Relaxed point defects in YIrO3 (Pnma)

Each is one defect in a periodic cell, named by the atoms that it adds and removes. Nearby atoms may have rearranged, and its site needn't be the most stable one. Unless it was free, the lattice is the bulk crystal's, which may come from another functional.

Y in place of one O atom (Ir16O47Y17, charge -3), loosely relaxed in r2SCAN:
80
Lattice="0 0 10.424 -5.8492 -7.5668 5.212 5.8492 -7.5668 5.212" pbc="T T T"
O 1.87 -4.278 3.304
O 0.531 -1.936 3.375
O -1.187 -4.29 4.254
Y 0.471 -5.656 5.005
Ir 2.904 -3.876 5.064
Ir -3.034 -7.555 5.26
Y -0.643 -1.924 5.428
O 0.986 -7.826 5.934
O -3.391 -5.652 5.888
O 0.998 -3.52 5.92
O -4.87 -7.995 5.97
O 2.51 -5.668 5.958
O 3.909 -7.936 6.817
O -1.872 -3.309 6.936
O -2.003 -7.902 7.062
O -0.421 -5.671 7.057
Y -3.427 -9.657 7.319
Y 2.396 -9.33 7.62
Ir -0.035 -7.584 7.753
Ir -0.017 -3.792 7.803
Ir -5.449 -7.543 7.883
Y 3.513 -5.912 7.913
Y -2.513 -5.537 7.881
Ir -0.063 -0.134 7.93
O 0.335 -9.478 8.52
O 1.804 -7.174 8.56
O 1.775 -11.869 8.742
O 1.79 -4.385 8.677
O 0.338 -1.981 8.682
O -2.437 -9.712 9.32
O -1.154 -11.951 9.401
O 3.269 -9.487 9.594
O -0.766 -7.412 9.588
O -1.055 -4.085 9.557
Y -3.823 -8.226 9.967
Y 0.42 -13.275 10.204
Ir 2.947 -7.559 10.249
Y 0.515 -5.72 10.267
Ir 2.864 -11.336 10.389
Ir -2.305 -6.407 10.367
Ir 2.899 -3.85 10.362
Y -0.609 -9.423 10.608
Y -0.63 -1.82 10.643
O 2.583 -5.724 11.069
O 1.037 -3.388 11.238
O 1.031 -10.891 11.255
O -3.485 -5.245 11.467
O 0.872 -8.093 11.554
O -4.726 -8.519 11.79
O -1.87 -11.081 12.036
O 3.978 -8.032 12.091
O -1.824 -3.16 12.151
O -0.203 -13.29 12.321
O -0.418 -5.714 12.338
O -1.887 -8.263 12.356
Y 2.297 -9.388 12.74
Ir -0.039 -11.367 12.984
Y -3.374 -9.741 12.999
Ir -0.019 -3.801 13.007
Y 3.421 -5.829 13.116
Ir -0.145 -7.62 13.187
Y -2.483 -5.815 13.3
O 0.266 -9.509 13.82
O 1.754 -7.089 13.828
O 1.788 -11.663 13.911
O -4.137 -7.112 13.999
O -1.244 -11.982 14.587
O 3.258 -9.344 14.728
O 4.651 -7.067 14.761
O -1.201 -7.062 14.941
O -2.63 -9.456 15.009
O -0.066 -14.918 15.068
Y 0.498 -12.938 15.546
Ir 2.83 -7.519 15.555
Ir 2.863 -11.124 15.666
Y -0.555 -9.233 15.814
O 1.058 -10.639 16.539
O -1.677 -10.835 17.14
O -0.338 -13.32 17.548
Ir 0.005 -11.359 18.213

Y in place of one O atom (Ir16O47Y17, charge +2, atomic moments summing to 0.9 μB), loosely relaxed in r2SCAN:
80
Lattice="0 0 10.424 -5.8492 -7.5668 5.212 5.8492 -7.5668 5.212" pbc="T T T"
O 1.898 -4.177 3.286
O 0.319 -1.97 3.311
O -1.121 -4.147 4.331
Y 0.428 -5.65 4.993
Ir 2.941 -3.808 5.052
Ir -2.956 -7.497 5.235
Ir 2.828 -7.501 5.173
Y -0.885 -2.076 5.514
O 2.473 -5.604 5.893
O 0.96 -7.794 6.025
O -3.322 -5.65 5.97
O 1.126 -3.13 6.043
O -4.737 -7.976 6.144
O 3.934 -7.924 6.852
O -1.902 -7.912 7.007
O -1.971 -3.425 7.015
O -0.441 -5.613 7.06
Y -3.394 -9.637 7.232
Y 2.423 -9.377 7.58
Ir -0.024 -7.48 7.818
Ir -0.059 -3.749 7.797
Y 3.412 -5.792 7.856
Ir -5.622 -7.549 7.972
Y -2.501 -5.755 7.995
O 0.356 -9.402 8.399
O 1.774 -4.29 8.625
O 0.404 -1.894 8.617
O 1.806 -11.672 8.672
O 1.832 -7.113 8.726
O -2.373 -9.66 9.259
O -1.151 -11.944 9.388
O -1.197 -4.357 9.424
O 3.096 -9.482 9.657
O -0.871 -7.256 9.702
O 4.985 -7.414 9.766
Y -4.137 -8.787 9.954
Y 0.536 -5.617 10.243
Y 0.412 -13.234 10.316
Ir 2.907 -3.837 10.335
Ir 2.825 -11.364 10.429
Y -0.449 -9.536 10.42
Ir 2.95 -7.6 10.443
Y -0.56 -1.742 10.622
Ir -2.483 -7.033 10.857
O 2.619 -5.698 11.111
O -3.464 -5.404 11.165
O 1.01 -3.392 11.178
O 1.006 -11.01 11.263
O 1.17 -8.168 11.368
O -4.25 -7.873 11.825
O -1.613 -8.415 12.026
O -1.89 -11.148 12.085
O -1.816 -3.244 12.099
O 4.026 -8.082 12.215
O -0.399 -5.71 12.266
O -0.267 -13.301 12.404
Y 2.337 -9.497 12.899
Ir -0.038 -11.388 13.013
Y -3.318 -9.681 13.001
Ir -0.017 -7.617 12.997
Ir -0.007 -3.814 12.964
Ir -5.786 -7.559 13.118
Y 3.428 -5.792 13.166
Y -2.467 -5.503 13.289
O 0.291 -9.49 13.765
O 1.714 -6.991 13.9
O 1.745 -11.883 13.973
O -4.114 -6.882 14.086
O -1.229 -11.965 14.612
O -1.201 -7.006 14.639
O 4.704 -7.157 14.787
O 3.263 -9.368 14.863
O -2.578 -9.432 15.003
Y 0.365 -13.173 15.472
Ir 2.894 -11.237 15.601
Y -0.484 -9.307 15.791
O 1.108 -10.711 16.503
O -1.679 -10.844 17.102
O -0.322 -13.255 17.546
Ir 0.001 -11.329 18.174

Y in place of one O atom (Ir16O47Y17, charge -2, atomic moments summing to 1 μB), loosely relaxed in r2SCAN:
80
Lattice="0 0 10.424 -5.8492 -7.5668 5.212 5.8492 -7.5668 5.212" pbc="T T T"
O 1.875 -4.255 3.308
O 0.499 -1.927 3.362
O -1.177 -4.278 4.27
Y 0.482 -5.658 5.009
Ir 2.907 -3.862 5.072
Ir -2.989 -7.562 5.23
Y -0.658 -2.009 5.443
O -3.37 -5.67 5.869
O 1.012 -3.51 5.935
O -4.803 -8.013 5.997
O 0.992 -7.837 5.953
O 2.518 -5.662 5.957
O 3.901 -7.938 6.868
O -1.97 -7.899 7.047
O -1.883 -3.356 6.951
O -0.4 -5.671 7.071
Y -3.418 -9.649 7.312
Y 2.389 -9.358 7.627
Ir -0.014 -7.579 7.775
Ir -0.011 -3.786 7.812
Ir -5.516 -7.531 7.866
Y 3.483 -5.862 7.904
Y -2.511 -5.554 7.876
Ir -0.063 -0.117 7.944
O 0.336 -9.482 8.527
O 1.821 -7.154 8.639
O 1.783 -11.867 8.729
O 1.803 -4.343 8.668
O 0.35 -1.968 8.678
O -2.46 -9.68 9.349
O -1.147 -11.938 9.416
O 3.239 -9.476 9.635
O -0.754 -7.403 9.609
O -1.051 -4.063 9.571
O 5.424 -7.34 9.76
Y -3.903 -8.219 9.901
Y 0.434 -13.276 10.2
Y 0.499 -5.661 10.242
Ir -2.337 -6.449 10.342
Ir 2.856 -11.35 10.392
Ir 2.958 -7.569 10.364
Ir 2.904 -3.837 10.366
Y -0.611 -9.414 10.61
Y -0.614 -1.818 10.652
O 2.568 -5.701 11.108
O 1.042 -3.38 11.242
O 1.022 -10.909 11.253
O -3.511 -5.282 11.442
O 1.008 -8.113 11.473
O -4.789 -8.459 11.731
O -1.886 -11.066 12.053
O 3.994 -8.091 12.157
O -1.83 -3.182 12.159
O -0.243 -13.276 12.303
O -1.838 -8.238 12.32
O -0.395 -5.706 12.314
Y 2.318 -9.456 12.794
Ir -0.047 -11.363 12.981
Y -3.379 -9.665 12.964
Ir -0.015 -3.8 13.007
Ir -0.074 -7.611 13.12
Y 3.428 -5.806 13.15
Y -2.466 -5.8 13.27
O 0.28 -9.498 13.799
O 1.778 -11.68 13.913
O 1.779 -7.068 13.853
O -4.098 -7.136 13.967
O -1.239 -11.963 14.597
O 3.267 -9.351 14.769
O 4.673 -7.084 14.806
O -1.156 -7.087 14.854
O -2.605 -9.467 14.977
Y 0.475 -12.986 15.522
Ir 2.842 -7.524 15.585
Ir 2.859 -11.146 15.672
Y -0.534 -9.254 15.803
O 1.049 -10.674 16.527
O -1.678 -10.83 17.147
O -0.345 -13.323 17.541
Ir 0.003 -11.363 18.214

Ir in place of one O atom (Ir17O47Y16, charge +1), loosely relaxed in r2SCAN:
80
Lattice="0 0 10.424 -5.8492 -7.5668 5.212 5.8492 -7.5668 5.212" pbc="T T T"
O 0.258 -1.905 3.248
O 1.812 -4.245 3.491
O -1.119 -4.264 4.302
Y 0.505 -5.666 4.99
Ir -2.927 -7.604 5.242
Ir 2.932 -3.795 5.224
Y -0.472 -1.809 5.348
O -3.274 -5.673 5.914
O 2.557 -5.703 5.907
O -4.855 -7.977 5.969
O 1.097 -8.12 6.141
O 1.1 -3.314 6.062
O -1.756 -8.239 6.866
O 3.863 -8.04 6.871
O -1.723 -3.192 6.853
O -0.209 -5.661 7.049
Y -3.39 -9.673 7.664
Y 2.376 -9.517 7.666
Ir 5.709 -7.584 7.723
Ir 0.004 -11.367 7.847
Ir -0.025 -7.569 7.821
Y -2.231 -5.264 7.823
Ir 0.075 -3.733 7.804
Ir 0.009 -0.011 7.861
Y 3.364 -5.647 7.975
Ir -3.927 -7.099 8.533
O 0.313 -9.457 8.564
O 0.379 -1.884 8.575
O 1.819 -11.824 8.737
O 1.862 -4.172 8.688
O 1.763 -7.023 8.753
O 4.716 -7.083 9.491
O -1.082 -11.806 9.562
O -1.09 -7.05 9.558
O -1.022 -4.121 9.582
O 3.279 -9.435 9.681
O -2.558 -9.452 9.784
Y 0.489 -13.287 10.24
Y 0.496 -5.654 10.279
Ir 2.932 -11.326 10.411
Ir 2.915 -7.546 10.423
Ir -2.916 -3.799 10.427
Ir 2.921 -3.794 10.431
Ir -2.893 -7.536 10.501
Y -0.468 -9.464 10.612
Y -0.524 -1.925 10.577
O -3.258 -5.673 11.228
O 2.573 -5.675 11.17
O 1.119 -10.865 11.318
O 1.103 -8.018 11.335
O 1.099 -3.327 11.316
O -4.694 -8.058 11.408
O -1.825 -10.893 12.139
O 4.037 -7.992 12.143
O -0.457 -13.238 12.237
O -1.769 -8.021 12.229
O -1.861 -3.368 12.169
O -0.353 -5.716 12.324
Y 2.424 -9.421 12.831
Y -3.398 -9.457 12.884
Ir 0 -11.36 13.014
Ir -0.03 -3.809 13.012
Ir 0.007 -7.59 13.064
Y 3.428 -5.691 13.222
Y -2.412 -5.695 13.276
O 1.903 -11.607 13.834
O 0.355 -9.478 13.76
O -4.01 -7.122 13.941
O 1.819 -7.118 13.899
O -1.116 -11.792 14.735
O 4.685 -7.097 14.741
O -1.086 -7.144 14.802
O -2.584 -9.474 14.923
O 3.244 -9.478 14.9
Y 0.443 -13.135 15.57
Ir 2.867 -7.6 15.613
Y -0.497 -9.508 15.799
O 1.086 -10.973 16.506
O -1.834 -11.062 17.398
O -0.338 -13.265 17.584

Ir in place of one O atom (Ir17O47Y16, charge +3), loosely relaxed in r2SCAN:
80
Lattice="0 0 10.424 -5.8492 -7.5668 5.212 5.8492 -7.5668 5.212" pbc="T T T"
O 0.025 -1.862 3.21
O 1.885 -4.07 3.425
O -1.102 -4.243 4.333
Y 0.476 -5.671 5.084
Ir -2.961 -7.563 5.249
Ir -2.947 -3.814 5.229
Y -0.591 -2.074 5.451
O 2.6 -5.688 5.83
O -4.833 -8.05 6.033
O -3.316 -5.686 5.977
O 1.118 -8.006 6.107
O 1.074 -3.444 6.06
O 3.961 -8.123 6.757
O -1.878 -7.995 7.005
O -1.884 -3.455 6.993
O -0.373 -5.69 7.126
Y -3.367 -9.616 7.501
Y 2.442 -9.516 7.643
Ir 5.699 -7.461 7.64
Ir 0.034 -11.346 7.825
Ir 0.01 -7.567 7.826
Ir -0.021 -3.801 7.822
Ir 0.009 -0.033 7.808
Y 3.313 -5.536 7.896
Y -2.442 -5.759 8.013
O 0.372 -9.454 8.531
O 0.339 -1.907 8.519
O 1.841 -11.805 8.709
O 1.783 -7.001 8.734
O 1.824 -4.136 8.696
Ir -4.528 -7.964 9.291
O 4.545 -6.829 9.294
O -1.082 -11.761 9.535
O -1.1 -4.252 9.544
O -1.008 -7.086 9.588
O 3.243 -9.474 9.694
O -2.528 -9.424 9.759
Y 0.501 -13.238 10.152
Y 0.538 -5.635 10.296
Ir -2.905 -11.327 10.406
Ir 2.936 -7.552 10.382
Ir -2.927 -3.805 10.422
Y -0.53 -1.988 10.537
Y -0.424 -9.475 10.592
Ir -2.738 -7.436 10.594
O 2.635 -5.68 11.142
O -3.251 -5.629 11.241
O 1.104 -10.935 11.317
O 1.078 -3.395 11.283
O 1.171 -8.079 11.393
O -4.566 -8.17 11.51
O 4.106 -8.132 12.041
O -1.821 -10.919 12.135
O -0.402 -13.194 12.187
O -1.836 -3.41 12.154
O -1.687 -8.105 12.265
O -0.3 -5.722 12.359
Y 2.455 -9.486 12.817
Y -3.369 -9.518 12.937
Ir 0.003 -11.366 13.02
Ir -0.005 -3.808 13.022
Ir 0.061 -7.599 13.101
Y 3.414 -5.615 13.207
Y -2.393 -5.688 13.291
O 0.416 -9.505 13.773
O -4.035 -7.099 13.94
O 1.817 -6.995 13.935
O 1.768 -11.952 13.969
O 4.688 -7.081 14.65
O -1.071 -11.614 14.772
O -1.097 -7.134 14.818
O 3.238 -9.483 14.869
O -2.588 -9.442 14.977
Y 0.381 -13.057 15.546
Ir -2.91 -11.353 15.63
Ir 2.909 -7.581 15.561
Y -0.472 -9.411 15.794
O 1.118 -10.882 16.528
O -1.737 -10.9 17.303
O -0.343 -13.262 17.58

Ir in place of one O atom (Ir17O47Y16, charge -1), loosely relaxed in r2SCAN:
80
Lattice="0 0 10.424 -5.8492 -7.5668 5.212 5.8492 -7.5668 5.212" pbc="T T T"
O 0.261 -1.899 3.237
O 1.819 -4.238 3.486
O -1.125 -4.289 4.295
Y 0.524 -5.674 4.995
Ir -2.921 -7.607 5.24
Ir 2.931 -3.801 5.228
Y -0.471 -1.782 5.316
O -3.255 -5.661 5.902
O -4.872 -7.93 5.955
O 2.549 -5.703 5.951
O 1.099 -3.292 6.063
O 1.099 -8.152 6.153
O -1.724 -8.265 6.845
O -1.725 -3.162 6.842
O 3.828 -8.161 6.86
O -0.228 -5.657 7.053
Y -3.398 -9.663 7.688
Y 2.358 -9.556 7.664
Ir 5.678 -7.556 7.712
Ir 0.006 -11.382 7.839
Ir -0.024 -7.577 7.829
Ir 0.068 -3.717 7.807
Y -2.264 -5.249 7.859
Y 3.388 -5.663 7.99
Ir -3.796 -7.149 8.402
O 0.3 -9.469 8.593
O 0.363 -1.869 8.597
O 1.811 -11.86 8.747
O 1.85 -4.189 8.694
O 1.758 -7.014 8.763
O 4.729 -7.117 9.525
O -1.078 -11.818 9.564
O -1.101 -7.033 9.557
O -1.022 -4.099 9.592
O 3.272 -9.425 9.676
O -2.568 -9.466 9.768
Y 0.498 -13.3 10.253
Y 0.488 -5.65 10.269
Ir 2.932 -11.32 10.404
Ir 2.906 -7.539 10.427
Ir -2.921 -3.781 10.43
Ir 2.923 -3.798 10.427
Ir -2.878 -7.55 10.553
Y -0.551 -1.894 10.627
Y -0.519 -9.425 10.65
O -3.256 -5.653 11.234
O 2.561 -5.669 11.176
O 1.125 -10.815 11.325
O 1.076 -7.977 11.328
O 1.096 -3.315 11.309
O -4.737 -8.01 11.376
O 4.029 -7.969 12.147
O -0.464 -13.201 12.227
O -1.85 -10.905 12.157
O -1.887 -3.435 12.202
O -1.74 -8.101 12.32
O -0.349 -5.717 12.314
Y 2.417 -9.387 12.827
Y -3.412 -9.424 12.867
Ir -0.006 -11.333 13.015
Ir -0.032 -3.812 13.011
Ir 0.028 -7.57 13.096
Y -2.405 -5.731 13.247
Y 3.458 -5.676 13.214
O 1.882 -11.595 13.846
O 0.38 -9.457 13.789
O -4.006 -7.14 13.926
O 1.851 -7.055 13.876
O -1.111 -11.833 14.729
O 4.681 -7.083 14.748
O -1.062 -7.156 14.838
O -2.582 -9.482 14.913
O 3.25 -9.464 14.873
Y 0.536 -13.225 15.461
Ir 2.854 -7.595 15.61
Y -0.497 -9.531 15.799
O 1.076 -10.991 16.498
O -1.831 -11.063 17.394
O -0.315 -13.262 17.515
Ir 0 -15.131 18.279

Ir in place of one O atom (Ir17O47Y16, charge -3, atomic moments summing to 1.9 μB), loosely relaxed in r2SCAN:
80
Lattice="0 0 10.424 -5.8492 -7.5668 5.212 5.8492 -7.5668 5.212" pbc="T T T"
O 0.37 -1.895 3.334
O 1.797 -4.287 3.524
O -1.043 -4.118 4.271
Y 0.482 -5.672 5.066
Y -0.526 -1.848 5.361
Ir -2.534 -5.685 5.813
O 2.578 -5.674 5.933
O -4.842 -8.155 6.132
O 1.114 -8.056 6.088
O 1.114 -3.295 6.079
O -1.711 -8.262 6.9
O 4.041 -8.083 6.888
O -1.717 -3.091 6.894
O -0.288 -5.676 7.173
Y -3.432 -9.489 7.592
Y 2.396 -9.466 7.603
Ir 5.836 -7.574 7.823
Ir 0.036 -7.591 7.856
Ir 0.036 -3.76 7.854
Y 3.484 -5.674 7.97
Y -2.401 -5.672 8.271
O 0.356 -9.488 8.572
O 0.355 -1.862 8.569
O 1.766 -11.771 8.66
O -4.038 -7.116 8.73
O 1.901 -7.069 8.662
O 1.905 -4.273 8.659
O 3.375 -9.201 9.501
O -1.064 -11.825 9.559
O -1.074 -7.14 9.604
O 4.794 -7.041 9.572
O -1.075 -4.207 9.607
O -2.595 -9.447 9.668
Y 0.621 -13.248 10.233
Y 0.554 -5.672 10.252
Ir -2.91 -11.341 10.407
Ir 2.83 -11.042 10.378
Ir 2.957 -7.457 10.4
Ir 2.961 -3.891 10.399
Ir -2.936 -7.574 10.463
Y -0.525 -9.371 10.595
Y -0.526 -1.981 10.594
O 1.124 -7.962 11.211
O -3.26 -5.676 11.226
O 1.13 -3.381 11.216
O 1.02 -10.753 11.345
O -4.798 -7.996 11.288
O 2.506 -5.673 11.302
O -1.806 -10.835 12.098
O -1.835 -8.004 12.182
O 3.927 -7.887 12.192
O -1.836 -3.347 12.184
O -0.31 -13.242 12.251
O -0.376 -5.675 12.287
Y -3.454 -9.456 12.813
Y 2.419 -9.425 12.806
Ir -0.009 -11.342 13.031
Ir 0.033 -7.574 12.992
Ir 5.807 -7.561 13.008
Ir 0.031 -3.775 12.994
Y -2.423 -5.679 13.299
Y 3.446 -5.674 13.274
O 0.372 -9.455 13.757
O 1.809 -11.799 13.942
O -4.085 -7.151 13.868
O 1.798 -7.061 13.949
O -2.469 -9.715 14.709
O -1.032 -7.235 14.695
O -1.052 -11.877 14.775
O 4.78 -7.095 14.766
O 3.251 -9.47 14.883
Y 0.534 -13.242 15.475
Ir -3.021 -7.883 15.591
Ir 2.936 -7.575 15.623
Ir 2.911 -11.343 15.679
Y -0.525 -9.5 15.784
O 1.045 -10.923 16.503
O -1.92 -11.031 17.406
O -0.38 -13.242 17.475
Ir -0.042 -11.357 18.224

Ir in place of one O atom (Ir17O47Y16, charge +2, atomic moments summing to 1 μB), loosely relaxed in r2SCAN:
80
Lattice="0 0 10.424 -5.8492 -7.5668 5.212 5.8492 -7.5668 5.212" pbc="T T T"
O 0.031 -1.852 3.208
O 1.886 -4.082 3.422
O -1.097 -4.237 4.337
Y 0.486 -5.667 5.076
Ir -2.961 -7.564 5.249
Ir -2.944 -3.816 5.228
Y -0.584 -2.067 5.448
O 2.588 -5.693 5.846
O -4.828 -8.066 6.026
O -3.317 -5.686 5.987
O 1.106 -8.013 6.098
O 1.076 -3.434 6.061
O 3.95 -8.123 6.747
O -1.885 -7.999 7.009
O -1.881 -3.446 6.988
O -0.382 -5.691 7.11
Y -3.378 -9.616 7.527
Y 2.432 -9.506 7.64
Ir 5.695 -7.472 7.621
Ir 0.032 -11.343 7.829
Ir 0.007 -7.566 7.825
Ir -0.023 -3.804 7.823
Ir 0.014 -0.032 7.807
Y 3.326 -5.532 7.898
Y -2.437 -5.768 8.021
O 0.378 -9.452 8.547
O 0.343 -1.909 8.533
O 1.839 -11.811 8.71
O 1.789 -7.001 8.724
O 1.823 -4.143 8.698
Ir -4.534 -7.921 9.292
O 4.548 -6.833 9.294
O -1.076 -11.77 9.539
O -1.107 -4.271 9.544
O -0.989 -7.103 9.606
O 3.246 -9.475 9.687
O -2.497 -9.425 9.74
Y 0.503 -13.244 10.153
Y 0.546 -5.638 10.293
Ir -2.9 -11.329 10.407
Ir 2.937 -7.552 10.383
Ir -2.929 -3.804 10.424
Y -0.542 -1.987 10.534
Y -0.429 -9.476 10.6
Ir -2.731 -7.439 10.597
O 2.634 -5.679 11.152
O 1.106 -10.936 11.312
O -3.26 -5.629 11.255
O 1.068 -3.395 11.28
O 1.172 -8.081 11.393
O -4.56 -8.176 11.505
O 4.106 -8.136 12.043
O -1.819 -10.921 12.141
O -0.411 -13.193 12.175
O -1.845 -3.406 12.161
O -1.685 -8.121 12.269
O -0.309 -5.723 12.349
Y 2.449 -9.488 12.811
Y -3.378 -9.526 12.93
Ir 0.009 -11.364 13.019
Ir -0.009 -3.808 13.02
Ir 0.06 -7.598 13.099
Y 3.423 -5.617 13.217
Y -2.389 -5.686 13.291
O 0.422 -9.503 13.787
O -4.027 -7.101 13.935
O 1.817 -6.986 13.922
O 1.778 -11.948 13.962
O 4.694 -7.078 14.658
O -1.073 -11.611 14.775
O -1.096 -7.126 14.819
O 3.242 -9.485 14.852
O -2.589 -9.44 14.965
Y 0.386 -13.04 15.548
Ir -2.916 -11.348 15.636
Ir 2.897 -7.581 15.554
Y -0.483 -9.408 15.799
O 1.112 -10.875 16.526
O -1.743 -10.891 17.31
O -0.349 -13.258 17.574

Ir in place of one O atom (Ir17O47Y16, charge -2, atomic moments summing to 1 μB), loosely relaxed in r2SCAN:
80
Lattice="0 0 10.424 -5.8492 -7.5668 5.212 5.8492 -7.5668 5.212" pbc="T T T"
Ir -0.002 -0.008 2.608
O 0.367 -1.897 3.327
O 1.793 -4.278 3.519
O -1.077 -4.119 4.278
Y 0.486 -5.68 5.046
Y -0.52 -1.822 5.349
Ir -2.512 -5.694 5.811
O 2.569 -5.675 5.93
O -4.824 -8.159 6.13
O 1.104 -8.05 6.084
O 1.095 -3.301 6.084
O -1.723 -8.286 6.889
O 4.047 -8.066 6.893
O -1.734 -3.063 6.877
O -0.306 -5.676 7.152
Y -3.426 -9.524 7.607
Y 2.4 -9.438 7.599
Ir -0.02 -11.349 7.817
Ir 0.021 -7.59 7.842
Ir 0.011 -3.759 7.831
Y 3.473 -5.671 7.963
Y -2.404 -5.685 8.288
O 0.359 -9.475 8.572
O 0.349 -1.872 8.562
O 1.788 -11.755 8.707
O -4.039 -7.12 8.731
O 1.878 -7.069 8.657
O 1.862 -4.268 8.651
O 3.364 -9.21 9.51
O -1.063 -11.816 9.562
O -1.072 -7.147 9.602
O 4.793 -7.041 9.553
O -1.072 -4.204 9.596
O -2.595 -9.451 9.677
Y 0.616 -13.252 10.249
Y 0.548 -5.679 10.263
Ir -2.914 -11.344 10.413
Ir 2.845 -11.065 10.395
Ir 2.952 -7.457 10.395
Ir 2.954 -3.891 10.39
Ir -2.936 -7.577 10.461
Y -0.522 -9.375 10.597
Y -0.522 -1.971 10.594
O 1.123 -7.956 11.22
O -3.256 -5.674 11.215
O 1.128 -3.388 11.231
O 1.053 -10.746 11.338
O -4.789 -7.992 11.295
O 2.51 -5.673 11.293
O -1.795 -10.851 12.106
O -1.842 -8.01 12.179
O 3.944 -7.868 12.183
O -1.847 -3.339 12.175
O -0.307 -13.24 12.263
O -0.388 -5.676 12.292
Y -3.451 -9.471 12.808
Y 2.423 -9.381 12.822
Ir 0.013 -11.341 13.027
Ir 0.021 -7.575 12.997
Ir 5.817 -7.564 13.019
Ir 0.01 -3.776 12.998
Y -2.431 -5.688 13.287
Y 3.453 -5.672 13.267
O 0.375 -9.454 13.753
O 1.819 -11.799 13.941
O -4.075 -7.163 13.898
O 1.8 -7.068 13.941
O -1.051 -11.871 14.749
O -2.476 -9.713 14.712
O -1.06 -7.244 14.699
O 4.782 -7.095 14.77
O 3.255 -9.466 14.887
Y 0.529 -13.244 15.482
Ir -3.02 -7.887 15.598
Ir 2.936 -7.572 15.623
Ir 2.914 -11.34 15.67
Y -0.516 -9.515 15.779
O 1.068 -10.924 16.509
O -1.893 -11.048 17.391
O -0.352 -13.238 17.499
